Relaxed structures: Fm-3m BaTe(100) on Pm-3m CsPbF3(100)

1 cell of BaTe(100) on 1 of CsPbF3(100), with [01-1] along [010]; the film is strained by −3.3% and −3.3% in the plane and +0.8% along its normal. The learned potential PET-MAD placed the film on the substrate, for up to three pairs of terminations. DFT then relaxed up to 6 Å on each side of the interface, with the rest of the substrate held and the rest of the film rigid, and the same atoms of each slab alone.

The interface (6 Ba, 4 Cs, 12 F, 4 Pb and 6 Te atoms), relaxed in r2SCAN+rVV10:
32
Lattice="4.8015 0 0 0 4.8015 0 0 0 50.4" pbc="T T F"
Pb 2.391 2.399 6.587
F 2.389 0.003 6.997
F 4.801 2.4 6.997
F 2.397 2.399 8.795
Cs 4.796 4.801 8.935
F 2.401 0 11.286
F 0 2.401 11.286
Pb 2.401 2.401 11.286
Cs 0 0 13.686
F 2.401 2.401 13.686
F 2.401 0 16.087
F 0 2.401 16.087
Pb 2.401 2.401 16.087
Cs 0 0 18.488
F 2.401 2.401 18.488
F 2.399 0.175 20.494
F 0.003 2.335 20.581
Pb 2.401 2.439 20.843
Cs 0 0.03 22.68
F 2.394 1.784 23.289
Ba 2.394 1.907 26.022
Te 4.795 4.292 26.182
Te 2.394 1.925 29.613
Ba 4.795 4.326 29.674
Ba 2.394 1.932 33.181
Te 4.795 4.332 33.181
Te 2.394 1.932 36.72
Ba 4.795 4.332 36.72
Te 4.8 4.34 40.243
Ba 2.398 1.937 40.264
Ba 0 4.337 43.692
Te 2.4 1.938 43.778

The strained slab of Fm-3m BaTe(100) alone (6 Ba and 6 Te atoms), relaxed in r2SCAN+rVV10:
12
Lattice="4.8015 0 0 0 4.8015 0 0 0 30.72" pbc="T T F"
Te 4.799 4.373 6.534
Ba 2.398 1.972 6.62
Ba 4.795 4.372 10.046
Te 2.395 1.973 10.068
Ba 2.392 1.967 13.59
Te 4.793 4.367 13.59
Te 2.392 1.967 17.128
Ba 4.793 4.367 17.128
Ba 2.397 1.972 20.673
Te 4.798 4.375 20.651
Ba 4.799 4.372 24.101
Te 2.398 1.973 24.186

The interface (6 Ba, 4 Cs, 12 F, 4 Pb and 6 Te atoms), relaxed in r2SCAN+rVV10:
32
Lattice="4.8015 0 0 0 4.8015 0 0 0 50.4" pbc="T T F"
F 2.376 2.401 6.523
Cs 0.022 0.003 6.687
F 2.346 0.023 8.714
F 0.057 2.371 8.709
Pb 2.434 2.416 8.822
Cs 0 0 11.363
F 2.401 2.401 11.363
F 2.401 0 13.764
F 0 2.401 13.764
Pb 2.401 2.401 13.764
Cs 0 0 16.165
F 2.401 2.401 16.165
F 2.401 0 18.565
F 0 2.401 18.565
Pb 2.401 2.401 18.565
Cs 0.115 4.796 20.848
F 2.011 2.478 20.951
Pb 2.854 2.128 23.382
F 0.556 1.569 23.651
F 3.267 4.551 23.663
Ba 0.228 4.781 25.825
Te 2.647 2.361 26.393
Te 0.26 4.738 29.659
Ba 2.662 2.336 29.792
Te 2.659 2.337 33.267
Ba 0.259 4.737 33.267
Ba 2.659 2.337 36.806
Te 0.259 4.737 36.806
Te 2.665 2.344 40.328
Ba 0.263 4.743 40.35
Ba 2.666 2.342 43.778
Te 0.265 4.744 43.863
